Relaxed structures: R-3 ZnSnF6(01-12) on R-3m Sr3P2O8(01-12)

3 cells of ZnSnF6(01-12) on 2 of Sr3P2O8(01-12), with [01-1-1] along [2-1-10]; the film is strained by −2.2% and −3.0% in the plane and +0.7% along its normal. The learned potential PET-MAD placed the film on the substrate, for up to three pairs of terminations. DFT then relaxed up to 6 Å on each side of the interface, with the rest of the substrate held and the rest of the film rigid, and the same atoms of each slab alone.

The interface (90 F, 80 O, 20 P, 15 Sn, 30 Sr and 15 Zn atoms), relaxed in r2SCAN+rVV10:
250
Lattice="5.3633 0 0 0 14.5455 0 0 0 53.76" pbc="T T F"
O 2.682 3.683 6.928
O 2.682 10.956 6.928
Sr 5.362 3.048 7.415
Sr 5.362 10.321 7.415
O 2.69 6.2 7.536
O 2.69 13.473 7.536
P 2.684 4.766 8.019
P 2.684 12.039 8.019
O 1.377 1.553 8.862
O 3.987 1.552 8.863
O 1.408 4.545 8.932
O 3.957 4.541 8.935
O 1.377 8.826 8.862
O 3.987 8.825 8.863
O 1.408 11.817 8.932
O 3.957 11.813 8.935
Sr 0.002 6.704 9.038
Sr 0.002 13.977 9.038
P 2.681 1.377 9.671
P 2.681 8.65 9.671
O 2.682 7.269 10.352
O 2.682 14.542 10.352
Sr 0.001 2.969 10.711
Sr 0.001 10.242 10.711
O 2.68 2.47 10.787
O 2.68 9.742 10.787
O 5.363 5.543 11.25
O 5.363 12.815 11.25
Sr 2.683 5.032 11.321
Sr 2.683 12.305 11.321
O 0 0.746 11.677
O 0 8.019 11.677
P 0 6.643 12.343
P 0 13.916 12.343
O 1.258 3.477 13.03
O 4.105 3.477 13.03
O 1.258 10.749 13.03
O 4.105 10.749 13.03
Sr 2.682 1.34 13.127
Sr 2.682 8.613 13.127
O 1.258 6.476 13.224
O 4.105 6.476 13.224
O 1.258 13.749 13.224
O 4.105 13.749 13.224
P 0 3.31 13.911
P 0 10.583 13.911
O 0 1.926 14.562
O 0 9.199 14.562
Sr 2.682 4.933 14.858
Sr 2.682 12.206 14.858
O 0 4.404 15.001
O 0 11.677 15.001
O 2.682 0.253 15.455
O 2.682 7.526 15.455
Sr 0 6.997 15.598
Sr 0 14.27 15.598
O 2.682 2.731 15.894
O 2.682 10.004 15.894
P 2.682 1.348 16.545
P 2.682 8.621 16.545
O 1.424 5.454 17.232
O 3.939 5.454 17.232
O 1.424 12.727 17.232
O 3.939 12.727 17.232
Sr 0 3.318 17.329
Sr 0 10.59 17.329
O 1.424 1.181 17.426
O 3.939 1.181 17.426
O 1.424 8.454 17.426
O 3.939 8.454 17.426
P 2.682 5.287 18.114
P 2.682 12.56 18.114
O 2.682 3.904 18.765
O 2.682 11.177 18.765
Sr 0 6.911 19.061
Sr 0 14.183 19.061
O 2.682 6.382 19.204
O 2.682 13.655 19.204
O 0 2.231 19.658
O 0 9.504 19.658
Sr 2.682 1.702 19.801
Sr 2.682 8.975 19.801
O 0 4.709 20.097
O 0 11.982 20.097
P 0 3.325 20.748
P 0 10.598 20.748
O 1.258 0.159 21.435
O 4.105 0.159 21.435
O 1.258 7.432 21.435
O 4.105 7.432 21.435
Sr 2.682 5.295 21.532
Sr 2.682 12.568 21.532
O 1.258 3.159 21.629
O 4.105 3.159 21.629
O 1.258 10.431 21.629
O 4.105 10.431 21.629
P 5.363 7.263 22.315
P 0.001 14.532 22.317
O 5.363 5.879 22.963
O 5.363 13.14 22.951
Sr 2.691 1.581 23.335
Sr 2.689 8.883 23.279
O 0.002 1.057 23.44
O 5.356 8.361 23.415
O 2.72 4.159 23.83
O 2.667 11.466 23.841
Sr 0.017 10.966 23.949
Sr 0.011 3.663 23.951
O 2.634 6.66 24.211
O 2.666 13.944 24.41
P 2.697 5.288 24.902
P 2.682 12.518 24.994
O 1.431 9.447 25.65
O 3.909 2.003 25.738
O 1.391 2.134 25.725
O 1.41 5.091 25.719
O 4.008 5.169 25.698
Sr 0.139 7.207 25.66
O 1.4 12.324 25.826
O 3.998 12.301 25.762
Sr 0.041 14.463 25.77
O 3.937 9.25 25.878
P 2.647 2.07 26.635
P 2.588 9.079 26.634
O 2.361 7.679 27.129
Sr 5.339 3.919 27.306
Sr 5.346 10.788 27.277
O 2.514 0.723 27.45
O 2.734 3.24 27.591
O 2.552 10.157 27.789
F 4.997 12.947 28.214
F 5.288 6.502 28.362
F 5.162 1.806 28.569
Zn 2.535 0.678 29.325
F 4.457 9.024 29.359
F 1.339 3.565 29.695
F 4.295 4.194 29.675
F 1.73 13.452 29.662
F 1.649 8.309 29.794
Zn 2.654 10.005 29.761
F 0.854 11.036 29.897
Sn 5.31 7.409 30.117
F 4.255 14.461 30.099
Sn 5.299 12.805 30.156
Zn 2.592 4.915 30.311
F 3.708 11.618 30.302
Sn 5.164 2.494 30.416
F 3.56 6.609 30.552
F 3.297 2.047 30.69
F 1.058 1.073 30.807
F 0.942 5.862 30.817
F 5.352 8.166 31.946
F 2.787 9.418 31.965
F 0.071 3.41 32.109
F 2.812 4.281 32.145
F 0.162 13.017 32.056
F 2.8 13.992 32.149
F 4.736 1.067 33.243
F 4.731 5.886 33.304
F 2.085 6.691 33.304
F 4.774 10.711 33.314
F 2.092 1.88 33.368
F 2.084 11.566 33.359
Sn 3.045 0.226 33.877
Sn 3.049 5.086 33.929
Zn 0.363 7.523 33.87
Sn 3.051 9.94 33.864
Zn 0.366 12.352 33.946
Zn 0.373 2.629 33.959
F 4.017 3.472 34.473
F 1.355 4.278 34.487
F 4.017 8.321 34.473
F 1.355 9.127 34.487
F 4.017 13.169 34.473
F 1.355 13.975 34.487
F 3.29 0.969 35.719
F 3.29 5.818 35.719
F 3.29 10.666 35.719
F 0.584 1.931 35.783
F 0.584 6.779 35.783
F 0.584 11.628 35.783
F 2.518 3.472 37.014
F 5.22 4.278 37.029
F 2.518 8.321 37.014
F 5.22 9.126 37.029
F 2.518 13.169 37.014
F 5.22 13.975 37.029
Zn 3.504 0.239 37.605
Sn 0.823 2.663 37.605
Zn 3.504 5.087 37.605
Sn 0.823 7.511 37.605
Zn 3.504 9.936 37.605
Sn 0.823 12.36 37.605
F 1.788 1.048 38.18
F 4.489 1.854 38.194
F 1.788 5.896 38.18
F 4.489 6.703 38.194
F 1.788 10.745 38.18
F 4.489 11.551 38.194
F 1.062 3.393 39.426
F 1.062 8.242 39.426
F 1.062 13.09 39.426
F 3.719 4.355 39.49
F 3.719 9.204 39.49
F 3.719 14.052 39.49
F 0.29 1.048 40.721
F 2.991 1.853 40.736
F 0.29 5.897 40.721
F 2.991 6.702 40.736
F 0.29 10.745 40.721
F 2.991 11.55 40.736
Sn 3.957 0.238 41.312
Zn 1.276 2.663 41.312
Sn 3.957 5.087 41.312
Zn 1.276 7.512 41.312
Sn 3.957 9.935 41.312
Zn 1.276 12.36 41.312
F 4.935 3.486 41.9
F 2.258 4.293 41.904
F 4.935 8.335 41.9
F 2.258 9.142 41.904
F 4.935 13.183 41.9
F 2.258 13.99 41.904
F 4.213 1.042 43.087
F 4.213 5.89 43.087
F 4.213 10.739 43.087
F 1.535 1.981 43.268
F 1.535 6.83 43.268
F 1.535 11.678 43.268
F 3.493 3.471 44.473
F 0.742 4.249 44.484
F 3.493 8.319 44.473
F 0.742 9.098 44.484
F 3.493 13.168 44.473
F 0.742 13.946 44.484
Zn 4.432 0.288 44.91
Zn 4.432 5.137 44.91
Zn 4.432 9.986 44.91
Sn 1.778 2.669 45.125
Sn 1.778 7.517 45.125
Sn 1.778 12.366 45.125
F 2.786 1.023 45.612
F 2.786 5.871 45.612
F 2.786 10.72 45.612
F 0.085 1.768 45.679
F 0.085 6.616 45.679
F 0.085 11.465 45.679
F 2.004 3.434 46.849
F 2.004 8.282 46.849
F 2.004 13.131 46.849

The strained slab of R-3 ZnSnF6(01-12) alone (90 F, 15 Sn and 15 Zn atoms), relaxed in r2SCAN+rVV10:
120
Lattice="5.3633 0 0 0 14.5455 0 0 0 32" pbc="T T F"
F 5.007 1.913 6.757
F 5.007 6.76 6.757
F 5.007 11.608 6.757
F 1.556 3.581 7.941
F 1.557 8.429 7.941
F 1.558 13.277 7.941
F 4.223 4.323 8.016
F 4.222 9.171 8.016
F 4.222 14.018 8.016
Sn 5.229 2.676 8.475
Sn 5.229 7.524 8.475
Sn 5.23 12.372 8.475
Zn 2.575 0.193 8.745
Zn 2.575 5.042 8.745
Zn 2.576 9.89 8.745
F 0.901 1.103 9.121
F 3.521 1.875 9.13
F 0.9 5.95 9.12
F 3.522 6.723 9.13
F 0.901 10.799 9.121
F 3.522 11.572 9.13
F 0.116 3.367 10.33
F 0.113 8.215 10.33
F 0.114 13.063 10.33
F 2.799 4.294 10.555
F 2.8 9.142 10.555
F 2.8 13.99 10.556
F 4.745 1.04 11.716
F 2.08 1.845 11.726
F 4.745 5.888 11.716
F 2.079 6.693 11.725
F 4.745 10.737 11.715
F 2.079 11.542 11.725
Sn 3.054 0.251 12.333
Zn 0.364 2.687 12.253
Sn 3.054 5.099 12.333
Zn 0.364 7.535 12.253
Sn 3.054 9.948 12.333
Zn 0.364 12.384 12.253
F 4.021 3.482 12.884
F 1.359 4.288 12.898
F 4.021 8.33 12.884
F 1.359 9.136 12.898
F 4.021 13.179 12.884
F 1.359 13.985 12.898
F 3.294 0.979 14.13
F 3.294 5.827 14.13
F 3.294 10.676 14.13
F 0.588 1.941 14.194
F 0.588 6.789 14.194
F 0.588 11.638 14.194
F 2.522 3.482 15.425
F 5.224 4.287 15.44
F 2.522 8.331 15.425
F 5.224 9.136 15.44
F 2.522 13.179 15.425
F 5.224 13.984 15.44
Zn 3.508 0.248 16.016
Sn 0.827 2.672 16.016
Zn 3.508 5.097 16.016
Sn 0.827 7.521 16.016
Zn 3.508 9.945 16.016
Sn 0.827 12.369 16.016
F 1.792 1.058 16.591
F 4.493 1.864 16.605
F 1.792 5.906 16.591
F 4.493 6.712 16.605
F 1.792 10.755 16.591
F 4.493 11.561 16.605
F 1.066 3.403 17.837
F 1.066 8.252 17.837
F 1.066 13.1 17.837
F 3.723 4.365 17.901
F 3.723 9.213 17.901
F 3.723 14.062 17.901
F 0.294 1.058 19.132
F 2.995 1.863 19.147
F 0.294 5.906 19.132
F 2.995 6.711 19.147
F 0.294 10.755 19.132
F 2.995 11.56 19.147
Sn 3.961 0.248 19.723
Zn 1.28 2.673 19.723
Sn 3.961 5.096 19.723
Zn 1.28 7.521 19.723
Sn 3.961 9.945 19.723
Zn 1.28 12.37 19.723
F 4.939 3.496 20.311
F 2.262 4.303 20.315
F 4.939 8.344 20.311
F 2.262 9.151 20.315
F 4.939 13.193 20.311
F 2.262 14 20.315
F 4.217 1.052 21.498
F 4.217 5.9 21.498
F 4.217 10.748 21.498
F 1.539 1.991 21.679
F 1.539 6.839 21.679
F 1.539 11.688 21.679
F 3.497 3.48 22.884
F 0.746 4.259 22.896
F 3.497 8.329 22.884
F 0.746 9.107 22.896
F 3.497 13.177 22.884
F 0.746 13.956 22.896
Zn 4.436 0.298 23.321
Zn 4.436 5.146 23.321
Zn 4.436 9.995 23.321
Sn 1.782 2.678 23.536
Sn 1.782 7.527 23.536
Sn 1.782 12.376 23.536
F 2.79 1.033 24.023
F 2.79 5.881 24.023
F 2.79 10.73 24.023
F 0.089 1.777 24.09
F 0.089 6.626 24.09
F 0.089 11.474 24.09
F 2.008 3.443 25.261
F 2.008 8.292 25.261
F 2.008 13.14 25.261
